Relaxed surfaces of SiZnP2 (Pca21)

Miller indices refer to the conventional cell with roughly a = 6.5 Å, b = 7.6 Å, c = 24.7 Å. A slab's termination, or an adsorbate's site, needn't be the most stable one. Unless it was free, the lattice is the bulk crystal's, which may come from another functional.

A (010) slab (64 P, 32 Si and 32 Zn atoms), relaxed in r2SCAN:
128
Lattice="6.4626 0 0 0 24.6524 0 0 0 27.3663" pbc="T T F"
P 0.599 6.796 6.646
P 2.632 19.122 6.646
P 2.658 0.651 6.669
P 0.573 12.977 6.669
P 4.978 3.88 7.017
P 4.716 16.206 7.017
P 2.852 10.126 7.067
P 0.379 22.452 7.067
Zn 2.881 2.826 7.41
Zn 0.805 8.96 7.383
Zn 0.35 15.152 7.41
Zn 2.426 21.286 7.383
Si 5.246 6.047 7.477
Si 2.38 12.228 7.529
Si 4.448 18.373 7.477
Si 0.852 24.554 7.529
Zn 3.608 0.04 8.81
Zn 1.545 6.198 8.81
P 3.776 7.03 8.827
Zn 6.086 12.366 8.81
Zn 1.687 18.525 8.81
P 5.918 19.356 8.827
P 5.838 0.848 8.889
Si 5.883 3.107 8.914
Si 3.833 9.304 8.916
P 3.856 13.174 8.889
Si 3.811 15.433 8.914
Si 5.861 21.63 8.916
P 1.548 3.846 9.017
P 5.971 10.006 9.013
P 1.684 16.172 9.017
P 3.723 22.332 9.013
P 4.789 3.833 10.766
Zn 4.825 6.187 10.833
Si 0.614 9.271 10.845
P 2.749 9.983 10.788
P 4.905 16.159 10.766
Zn 4.869 18.514 10.833
Si 2.617 21.597 10.845
P 0.483 22.309 10.788
Zn 0.424 0.025 10.877
P 2.632 0.87 10.856
Si 2.648 3.132 10.853
P 0.586 7.014 10.863
Zn 2.807 12.352 10.877
P 0.599 13.196 10.856
Si 0.583 15.458 10.853
P 2.645 19.34 10.863
Si 3.605 0.044 12.716
Zn 5.865 3.12 12.725
P 1.614 3.938 12.683
Si 1.604 6.193 12.717
Zn 3.872 9.271 12.732
P 6.089 10.1 12.678
Si 6.089 12.37 12.716
Zn 3.829 15.446 12.725
P 1.618 16.265 12.683
Si 1.628 18.519 12.717
Zn 5.822 21.597 12.732
P 3.605 22.426 12.678
P 5.749 0.766 12.809
P 3.743 6.915 12.802
P 3.945 13.092 12.809
P 5.951 19.242 12.802
Si 0.374 0.044 14.65
P 2.518 0.766 14.557
Zn 2.634 3.12 14.642
Si 4.835 6.193 14.65
P 0.512 6.915 14.564
Zn 0.64 9.271 14.634
Si 2.858 12.37 14.65
P 0.714 13.092 14.557
Zn 0.598 15.446 14.642
Si 4.859 18.519 14.65
P 2.72 19.242 14.564
Zn 2.591 21.597 14.634
P 4.845 3.938 14.683
P 2.858 10.1 14.689
P 4.849 16.265 14.683
P 0.374 22.426 14.689
Zn 3.656 0.025 16.489
P 5.864 0.87 16.51
Si 5.879 3.132 16.513
Zn 1.593 6.187 16.533
P 3.817 7.014 16.504
Si 3.846 9.271 16.522
Zn 6.038 12.352 16.489
P 3.83 13.196 16.51
Si 3.815 15.458 16.513
Zn 1.638 18.514 16.533
P 5.876 19.34 16.504
Si 5.848 21.597 16.522
P 1.557 3.833 16.601
P 5.98 9.983 16.578
P 1.674 16.159 16.601
P 3.714 22.309 16.578
P 4.779 3.846 18.349
P 4.915 16.172 18.349
Si 0.601 9.304 18.45
P 2.74 10.006 18.353
Si 2.63 21.63 18.45
P 0.491 22.332 18.353
P 2.606 0.848 18.477
Si 2.651 3.107 18.452
P 0.544 7.03 18.539
P 0.625 13.174 18.477
Si 0.58 15.433 18.452
P 2.687 19.356 18.539
Zn 0.377 0.04 18.557
Zn 4.776 6.198 18.556
Zn 2.855 12.366 18.557
Zn 4.918 18.525 18.556
Si 5.611 12.228 19.838
Si 4.083 24.554 19.838
Si 2.015 6.047 19.889
Si 1.217 18.373 19.889
Zn 6.113 2.826 19.957
Zn 4.036 8.96 19.983
Zn 3.581 15.152 19.957
Zn 5.657 21.286 19.983
P 1.747 3.88 20.35
P 6.084 10.126 20.299
P 1.484 16.206 20.35
P 3.61 22.452 20.299
P 5.89 0.651 20.698
P 3.831 6.796 20.72
P 3.804 12.977 20.698
P 5.863 19.122 20.72

A (010) slab (64 P, 32 Si and 32 Zn atoms), relaxed in r2SCAN:
128
Lattice="6.4626 0 0 0 24.6524 0 0 0 27.3708" pbc="T T F"
P 4.884 3.789 6.657
P 2.781 9.986 6.723
P 4.81 16.115 6.657
P 0.45 22.312 6.723
P 2.831 0.857 6.99
P 0.756 6.955 7.008
P 0.401 13.183 6.99
P 2.475 19.281 7.008
Zn 5.113 5.947 7.428
Zn 4.581 18.273 7.428
Si 3.085 3.011 7.491
Si 0.999 9.118 7.481
Zn 2.448 12.142 7.463
Si 0.147 15.337 7.491
Si 2.233 21.444 7.481
Zn 0.783 24.468 7.463
Zn 5.798 3.114 8.808
Zn 3.751 9.283 8.827
P 5.995 10.07 8.842
Zn 3.896 15.44 8.808
Zn 5.942 21.61 8.827
P 3.699 22.396 8.842
Si 3.634 0.023 8.902
P 1.582 3.912 8.855
Si 1.635 6.174 8.913
Si 6.06 12.349 8.902
P 1.649 16.238 8.855
Si 1.597 18.501 8.913
P 5.782 0.759 9.023
P 3.758 6.927 9.035
P 3.912 13.086 9.023
P 5.936 19.254 9.035
P 2.569 0.737 10.775
P 0.545 6.897 10.771
Zn 0.592 9.255 10.848
P 0.662 13.063 10.775
P 2.686 19.223 10.771
Zn 2.639 21.582 10.848
Si 0.416 0.045 10.863
Zn 2.63 3.091 10.856
P 4.849 3.937 10.87
Si 4.863 6.202 10.864
P 2.824 10.097 10.883
Si 2.815 12.371 10.863
Zn 0.601 15.417 10.856
P 4.845 16.263 10.87
Si 4.831 18.528 10.864
P 0.407 22.423 10.883
Zn 3.689 0.024 12.726
P 5.881 0.863 12.7
Si 5.866 3.117 12.722
Zn 1.628 6.189 12.727
P 3.83 7.009 12.694
Si 3.813 9.261 12.73
Zn 6.005 12.35 12.726
P 3.812 13.189 12.7
Si 3.828 15.444 12.722
Zn 1.603 18.515 12.727
P 5.864 19.335 12.694
Si 5.881 21.587 12.73
P 1.539 3.837 12.808
P 5.942 9.987 12.803
P 1.692 16.163 12.808
P 3.752 22.313 12.803
Zn 0.458 0.024 14.645
Si 2.635 3.117 14.649
P 4.77 3.837 14.563
Zn 4.86 6.189 14.644
Si 0.582 9.261 14.641
P 2.71 9.987 14.568
Zn 2.774 12.35 14.645
Si 0.596 15.444 14.649
P 4.924 16.163 14.563
Zn 4.834 18.515 14.644
Si 2.65 21.587 14.641
P 0.521 22.313 14.568
P 2.65 0.863 14.671
P 0.599 7.009 14.677
P 0.581 13.189 14.671
P 2.632 19.335 14.677
Si 3.647 0.045 16.508
Zn 5.861 3.091 16.515
P 1.617 3.937 16.501
Si 1.631 6.202 16.507
Zn 3.824 9.255 16.523
P 6.056 10.097 16.488
Si 6.046 12.371 16.508
Zn 3.833 15.417 16.515
P 1.614 16.263 16.501
Si 1.6 18.528 16.507
Zn 5.87 21.582 16.523
P 3.638 22.423 16.488
P 5.801 0.737 16.596
P 3.777 6.897 16.6
P 3.893 13.063 16.596
P 5.917 19.223 16.6
P 2.55 0.759 18.348
P 0.527 6.927 18.336
P 0.681 13.086 18.348
P 2.705 19.254 18.336
Si 0.402 0.023 18.469
P 4.814 3.912 18.516
Si 4.866 6.174 18.458
Zn 0.52 9.283 18.544
P 2.764 10.07 18.529
Si 2.829 12.349 18.469
P 4.88 16.238 18.516
Si 4.828 18.501 18.458
Zn 2.711 21.61 18.544
P 0.467 22.396 18.529
Zn 2.566 3.114 18.562
Zn 0.665 15.44 18.562
Si 6.316 3.011 19.88
Zn 1.882 5.947 19.943
Si 4.23 9.118 19.89
Zn 5.68 12.142 19.908
Si 3.378 15.337 19.88
Zn 1.349 18.273 19.943
Si 5.464 21.444 19.89
Zn 4.014 24.468 19.908
P 6.062 0.857 20.381
P 3.987 6.955 20.362
P 3.632 13.183 20.381
P 5.707 19.281 20.362
P 6.012 9.986 20.648
P 3.682 22.312 20.648
P 1.653 3.789 20.714
P 1.579 16.115 20.714

A (110) slab (96 P, 48 Si and 48 Zn atoms), relaxed in r2SCAN:
192
Lattice="9.9763 0 0 0 24.6524 0 0 0 28.779" pbc="T T F"
P 4.543 5.696 6.871
P 2.461 11.497 7.012
P 4.459 14.608 7.434
P 7.364 20.949 7.447
P 6.832 8.676 7.609
P 8.962 2.423 7.711
Zn 5.002 3.733 7.71
Zn 6.536 6.376 7.919
P 9.023 11.512 7.923
Si 4.149 12.526 7.86
Zn 5.227 20.996 7.901
P 9.25 17.636 8.091
Zn 7.186 18.699 8.123
P 1.635 23.996 8.122
Zn 9.508 0.292 8.3
P 1.228 5.627 8.265
P 1.103 14.549 8.38
Si 8.672 9.457 8.52
Zn 0.932 3.357 8.582
Si 1.084 12.263 8.566
Si 3.362 6.228 8.732
P 3.337 8.478 8.686
Si 9.189 15.506 8.732
Zn 1.228 21.879 8.796
P 3.303 20.65 8.994
Si 5.355 9.212 9.241
P 5.444 17.585 9.246
P 5.693 2.311 9.311
P 5.406 11.474 9.342
Si 5.383 15.296 9.293
Si 3.453 18.474 9.376
Si 7.872 3.033 9.511
Zn 5.778 0.023 9.585
P 7.778 5.311 9.598
Si 7.707 21.52 9.593
P 7.883 23.777 9.614
Zn 7.594 12.233 9.688
P 7.494 14.602 9.74
Si 9.844 6.159 9.949
P 9.8 8.42 10.081
Si 9.801 18.455 10.097
P 9.746 20.703 10.112
Si 2.048 24.609 10.21
P 2.176 2.246 10.265
Zn 2.015 9.252 10.44
Zn 1.865 15.253 10.532
P 1.78 11.59 10.615
P 1.878 17.633 10.596
P 4.104 5.343 10.734
Si 4.176 3.101 10.832
P 4.085 23.774 10.806
Zn 3.998 12.295 11.049
P 4.1 14.673 11.037
Si 4.178 21.541 10.959
Zn 6.269 6.135 11.242
P 6.289 20.828 11.23
P 6.134 8.498 11.271
Zn 6.272 18.47 11.382
P 8.506 2.251 11.544
Si 8.575 24.634 11.611
Zn 8.317 9.218 11.772
P 8.474 17.735 11.782
P 8.321 11.572 11.885
Zn 8.31 15.365 11.865
P 0.709 23.929 11.939
Zn 0.704 3.068 11.978
P 0.527 5.432 12.015
Zn 0.633 21.584 12.144
Si 0.446 12.268 12.277
P 0.486 14.539 12.333
Zn 2.731 6.139 12.458
P 2.726 8.495 12.591
P 2.822 20.804 12.582
Zn 2.739 18.453 12.687
P 4.878 2.338 12.84
Zn 4.973 24.624 12.862
Si 4.83 9.201 12.957
P 4.844 11.459 13.082
Si 4.779 15.381 13.062
P 4.891 17.636 13.094
Zn 7.1 3.065 13.245
P 7.196 23.903 13.258
P 7.063 5.424 13.359
Zn 7.072 21.551 13.352
Si 6.895 12.284 13.485
P 6.823 14.556 13.497
Si 9.175 6.134 13.696
P 9.203 8.39 13.799
Si 9.141 18.468 13.823
P 9.222 20.723 13.838
P 1.451 2.353 14.119
Zn 1.439 24.636 14.074
Si 1.298 9.208 14.168
P 1.221 11.458 14.227
Si 1.257 15.379 14.269
P 1.218 17.636 14.259
Si 3.553 3.053 14.51
P 3.593 5.31 14.52
Si 3.513 21.535 14.611
P 3.59 23.784 14.552
Zn 3.372 12.31 14.705
P 3.36 14.679 14.66
P 5.564 8.397 14.941
Si 5.646 6.142 14.956
P 5.584 20.717 14.98
Si 5.612 18.461 15.083
P 7.963 2.23 15.282
Si 7.892 24.61 15.294
Zn 7.715 9.225 15.427
P 7.724 17.75 15.42
P 7.591 11.577 15.521
Zn 7.687 15.392 15.534
Si 0.031 3.055 15.717
P 9.896 5.31 15.685
P 9.943 23.786 15.697
Si 9.957 21.527 15.822
Zn 9.814 12.298 15.917
P 9.909 14.665 15.939
Zn 2.072 6.127 16.092
P 1.989 8.478 16.198
P 2.084 20.822 16.188
Zn 2.08 18.465 16.321
P 4.325 2.213 16.446
Si 4.365 24.595 16.502
Zn 4.177 9.257 16.635
P 4.101 11.603 16.84
Zn 4.107 15.395 16.801
P 4.283 17.758 16.764
Zn 6.477 3.039 16.915
P 6.466 23.899 16.894
P 6.312 5.408 16.997
Zn 6.47 21.544 17.007
Si 6.212 12.308 17.168
P 6.281 14.577 17.235
Zn 8.515 6.144 17.397
P 8.498 8.502 17.549
Zn 8.518 18.461 17.537
P 8.653 20.824 17.508
P 0.711 2.346 17.743
Zn 0.812 24.621 17.73
Si 0.632 9.215 17.82
Si 0.635 15.427 17.947
P 0.726 11.448 17.973
P 0.707 17.669 18.045
Zn 2.945 2.927 18.247
P 2.932 5.307 18.183
P 3.03 23.916 18.164
Zn 2.795 21.578 18.339
P 2.634 14.572 18.514
Si 2.762 12.282 18.569
Si 4.986 6.128 18.682
P 5.041 8.377 18.667
P 4.986 20.747 18.698
Si 4.943 18.485 18.83
P 7.293 2.276 19.039
Zn 7.193 24.559 19.091
Si 7.08 9.194 19.186
P 6.904 11.451 19.165
Zn 9.009 12.349 19.194
P 7.008 17.637 19.181
Si 6.915 15.359 19.268
Si 1.357 6.148 19.403
P 9.381 23.8 19.437
Si 9.404 2.969 19.486
P 9.343 5.259 19.533
P 9.094 14.637 19.468
Si 9.432 21.538 19.538
P 1.507 8.324 19.785
Si 5.597 3.179 20.047
Zn 3.582 9.553 19.983
Si 1.448 18.555 20.047
P 1.474 20.804 20.093
Zn 3.879 15.683 20.197
Si 3.726 24.589 20.214
Si 6.115 21.783 20.259
P 3.708 2.223 20.399
Zn 5.278 12.618 20.479
P 3.583 17.953 20.514
P 5.537 5.31 20.688
Zn 7.601 6.373 20.656
P 3.176 11.669 20.657
Si 0.661 0.2 20.919
Zn 9.56 8.67 20.878
Zn 8.251 18.702 20.86
P 5.764 23.838 20.856
P 5.825 14.749 21.068
Zn 9.785 16.06 21.069
P 7.955 21.002 21.17
P 0.351 2.282 21.345
P 7.423 8.622 21.332
P 2.35 23.824 21.767
P 0.267 18.022 21.908

A (111) slab (96 P, 48 Si and 48 Zn atoms), relaxed in r2SCAN with the first 96 atoms held:
192
Lattice="9.9763 0 0 4.1864 25.1392 0 0 0 29.8082" pbc="T T F"
P 12.675 25.025 11.27
Zn 7.586 10.103 11.505
Zn 1.94 6.927 11.662
Si 5.455 13.216 11.696
Zn 6.282 3.76 11.798
Si 3.36 16.322 11.833
Zn 0.666 0.597 11.928
P 7.566 12.44 11.896
Zn 11.244 19.436 11.968
P 5.421 15.437 12.075
Zn 9.14 22.549 12.127
P 1.821 9.228 12.17
P 6.171 6.062 12.29
P 3.424 18.531 12.297
P 0.539 2.901 12.434
P 11.362 21.755 12.382
P 9.063 24.873 12.583
Zn 4.044 9.862 12.711
Zn 8.371 6.687 12.866
Zn 11.878 12.969 12.917
Zn 2.743 3.518 13.006
Si 9.794 16.082 13.038
Zn 7.095 0.357 13.13
P 4.12 12.183 13.182
P 11.902 15.308 13.249
Si 7.698 19.187 13.18
Zn 5.598 22.308 13.333
P 8.343 8.973 13.449
P 9.762 18.307 13.422
P 2.73 5.805 13.58
P 7.756 21.394 13.641
P 7.071 2.644 13.721
Si 10.448 9.605 13.948
P 5.618 24.616 13.869
Si 4.837 6.44 14.066
Zn 8.331 12.729 14.119
Si 9.179 3.277 14.213
Zn 6.254 15.841 14.245
Si 3.542 0.116 14.352
Si 4.16 18.945 14.389
P 10.485 11.819 14.453
P 8.458 15.05 14.536
Si 12.061 22.064 14.502
P 4.866 8.641 14.561
P 6.267 18.172 14.593
P 9.212 5.479 14.713
P 4.131 21.167 14.777
P 3.575 2.313 14.855
P 12.127 24.285 14.973
Si 6.912 9.363 15.159
Si 1.299 6.199 15.275
Si 4.803 12.494 15.311
Si 5.637 3.037 15.419
Zn 2.715 15.599 15.453
P 6.846 11.595 15.578
Zn 10.602 18.712 15.592
Si 4.194 25.013 15.564
P 11.217 8.414 15.697
Si 8.525 21.822 15.713
P 5.573 5.254 15.839
P 4.871 14.698 15.775
P 12.802 17.914 15.883
P 10.63 21.046 15.931
P 9.916 2.087 15.983
P 8.488 24.06 16.098
Zn 3.399 9.139 16.333
Zn 7.73 5.963 16.49
Si 11.245 12.252 16.523
Zn 2.096 2.795 16.626
P 3.379 11.476 16.724
Si 9.15 15.358 16.661
Zn 7.057 18.472 16.796
Zn 10.642 24.772 16.756
P 11.211 14.473 16.903
P 7.611 8.264 16.998
Zn 4.953 21.584 16.955
P 1.985 5.098 17.118
P 9.214 17.567 17.125
P 7.176 20.791 17.21
P 6.329 1.936 17.262
P 4.877 23.908 17.411
Zn 9.834 8.898 17.539
Zn 4.185 5.723 17.694
Zn 7.691 12.005 17.745
Zn 8.533 2.554 17.834
Si 5.608 15.117 17.866
P 9.91 11.219 18.01
Si 3.512 18.223 18.008
Zn 7.095 24.532 17.958
P 7.716 14.343 18.077
Zn 11.388 21.343 18.161
P 4.157 8.008 18.277
P 5.575 17.342 18.25
P 8.52 4.84 18.408
P 2.884 1.679 18.549
P 3.57 20.43 18.469
P 10.153 7.303 7.246
P 5.752 22.862 7.404
P 8.905 0.811 7.524
P 7.293 18.974 7.634
Zn 5.613 20.583 7.649
Zn 10.632 5.23 7.725
Zn 13.597 23.697 7.746
P 4.926 2.876 7.886
Si 11.526 20.277 7.992
P 6.385 17.017 8.253
Zn 2.18 7.67 8.423
P 3.683 19.554 8.481
Zn 0.895 1.251 8.583
Zn 6.602 4.449 8.572
P 6.833 6.791 8.585
P 2.455 9.996 8.575
Si 4.314 17.52 8.726
P 11.885 22.448 8.786
Zn 9.806 23.503 8.824
P 5.58 0.882 8.982
P 1.381 3.516 8.964
Si 8.964 7.429 9.168
Si 7.863 1.096 9.442
Si 3.569 3.978 9.413
Si 8.234 19.834 9.529
Si 6.21 23.005 9.547
P 8.929 9.662 9.607
P 4.814 12.675 9.591
P 2.779 16.086 9.63
Si 4.229 10.568 9.699
Zn 2.766 13.718 9.696
P 10.405 19.272 9.741
P 3.477 6.262 9.782
Zn 10.62 17.013 9.774
P 8.257 22.124 9.909
P 2.163 0.088 10.132
P 7.88 3.263 10.076
Si 10.967 10.244 10.299
Si 5.51 7.053 10.357
Si 9.875 4.066 10.641
Zn 6.841 16.623 10.583
P 11 12.527 10.685
Si 9.03 13.501 10.657
Zn 4.743 19.718 10.731
Si 4.166 0.872 10.782
P 5.473 9.266 10.884
P 9.037 15.698 10.895
Si 12.688 22.795 10.869
P 9.749 6.274 10.993
P 6.955 18.919 11.113
P 4.827 22.042 11.1
P 4.136 3.021 11.313
Si 6.228 8.732 18.74
P 11.517 23.652 18.685
Si 10.635 5.522 18.923
Zn 4.15 11.804 18.943
Si 5.042 2.263 19.107
Zn 12.027 14.986 19.188
Si 13.584 24.411 19.202
P 6.303 10.907 19.289
Si 9.97 17.966 19.269
Si 8.087 21.039 19.259
P 10.701 7.701 19.368
P 4.317 14.094 19.385
P 12.123 17.324 19.525
P 4.998 4.483 19.618
Si 6.918 5.519 19.694
P 10.05 20.196 19.724
P 8.147 23.304 19.702
Si 1.219 2.368 19.755
P 9.254 1.416 19.875
Si 9.953 24.513 19.918
Si 2.767 8.406 20.066
Si 4.705 21.182 20.133
Si 10.49 11.694 20.182
P 2.567 10.676 20.325
Zn 6.671 17.03 20.341
Zn 8.662 14.756 20.397
P 6.996 7.523 20.556
P 1.198 4.329 20.745
Zn 9.093 8.559 20.75
P 10.756 13.78 20.746
P 5.744 1.257 20.92
Zn 3.291 5.385 20.946
P 8.845 17.063 20.945
P 6.589 20.43 20.931
Si 5.74 14.843 20.976
P 4.173 23.143 20.993
Zn 6.466 22.854 21.175
Si 7.073 11.31 21.422
P 9.205 10.61 21.689
P 7.142 13.512 21.925
P 3.205 7.409 21.989
Zn 5.313 8.332 22.063
Zn 3.959 10.828 22.092
P 5.894 10.329 23.074

A (100) slab (64 P, 32 Si and 32 Zn atoms), relaxed in r2SCAN with the first 46 atoms held:
128
Lattice="7.6001 0 0 0 24.6524 0 0 0 26.038" pbc="T T F"
Si 6.653 12.319 10.545
P 6.586 14.589 10.567
Zn 4.751 0.003 11.332
P 1.014 2.263 11.264
Si 0.947 24.645 11.286
P 4.687 2.371 11.375
Zn 0.953 9.245 11.517
Si 4.748 9.239 11.509
P 4.806 11.493 11.531
P 4.813 17.671 11.531
P 0.887 17.774 11.461
P 0.893 11.601 11.63
Zn 0.954 15.416 11.577
Si 4.746 15.419 11.557
Zn 2.851 6.166 12.509
Si 6.649 6.166 12.509
P 6.586 8.423 12.533
P 6.586 20.749 12.53
P 2.915 20.846 12.457
P 2.915 8.52 12.605
Zn 2.851 18.492 12.553
Si 6.649 18.492 12.554
P 0.893 23.927 13.433
Zn 0.954 3.09 13.485
Si 4.746 3.092 13.505
P 4.813 5.345 13.531
Zn 0.953 21.571 13.546
P 4.806 23.82 13.531
P 0.887 5.448 13.602
Si 4.748 21.565 13.554
Zn 4.751 12.329 13.731
P 4.687 14.697 13.687
Si 0.947 12.319 13.776
P 1.014 14.589 13.799
P 6.586 2.263 14.495
Si 6.653 24.645 14.518
Zn 2.849 0.003 14.563
P 2.913 2.371 14.607
Si 2.852 9.239 14.74
Zn 6.648 9.245 14.748
P 6.713 17.774 14.692
P 2.795 11.493 14.762
Si 2.854 15.419 14.789
Zn 6.646 15.416 14.809
P 2.787 17.671 14.762
P 6.707 11.601 14.861
P 0.886 24.041 6.675
P 4.896 23.915 6.882
P 4.651 14.913 6.966
P 5.573 5.358 7.083
P 0.224 5.518 7.076
P 1.008 14.642 7.416
Zn 1.575 21.995 7.383
Zn 1.042 3.403 7.459
Si 4.001 22.04 7.454
Si 5.1 3.308 7.661
Zn 4.704 12.791 7.659
Si 1.058 12.582 7.874
P 6.82 2.063 8.024
Si 6.785 24.42 8.013
Zn 2.787 24.621 7.975
P 3.073 2.402 8.1
P 2.73 17.735 8.101
Si 2.839 9.176 8.204
P 2.87 11.431 8.281
P 6.694 11.646 8.349
Si 2.953 15.506 8.254
Zn 6.516 15.482 8.282
P 6.676 17.791 8.398
Zn 6.685 9.368 8.698
Si 0.822 6.092 9.208
Zn 4.74 6.123 9.221
Zn 4.625 18.537 9.21
P 1.043 8.365 9.298
P 4.65 8.491 9.346
Si 0.98 18.442 9.281
P 1.024 20.724 9.283
P 4.715 20.926 9.26
P 2.739 5.355 10.221
P 6.706 23.912 10.232
Si 2.858 3.096 10.274
Zn 6.654 3.069 10.265
Si 2.847 21.57 10.342
Zn 6.698 21.575 10.317
P 2.794 23.843 10.29
P 6.661 5.433 10.413
P 2.913 14.749 10.433
Zn 2.859 12.396 10.544
Si 0.961 6.167 15.708
Zn 4.718 6.219 15.747
P 4.746 20.834 15.65
P 1.02 8.433 15.781
P 4.688 8.56 15.841
Si 0.954 18.535 15.76
Zn 4.745 18.471 15.78
P 1.072 20.791 15.839
P 6.722 23.922 16.707
Si 2.963 3.085 16.798
Zn 6.529 3.13 16.791
P 2.784 5.354 16.781
P 6.702 5.533 16.8
Si 2.993 21.508 16.849
Zn 6.667 21.558 16.826
P 2.919 23.789 16.827
P 2.853 14.604 16.901
Zn 2.739 12.19 17.043
P 6.523 14.463 17.003
Si 6.697 12.158 17.067
Si 1.057 0.223 17.218
Zn 4.789 0.468 17.434
Zn 0.846 15.53 17.612
P 1.019 2.29 17.673
Si 4.653 9.266 18.027
P 4.779 11.527 18.038
P 4.62 17.394 18.046
P 0.751 17.862 17.963
P 4.664 2.605 18.114
Zn 0.976 9.309 18.113
Si 4.693 15.139 18.075
P 0.845 11.63 18.289
Si 6.298 18.712 18.398
Zn 2.237 6.715 18.629
Si 7.392 6.705 18.593
Zn 2.822 18.787 18.576
P 5.833 20.762 18.962
P 3.59 20.902 18.979
P 6.478 8.548 19.206
P 2.982 8.72 19.369
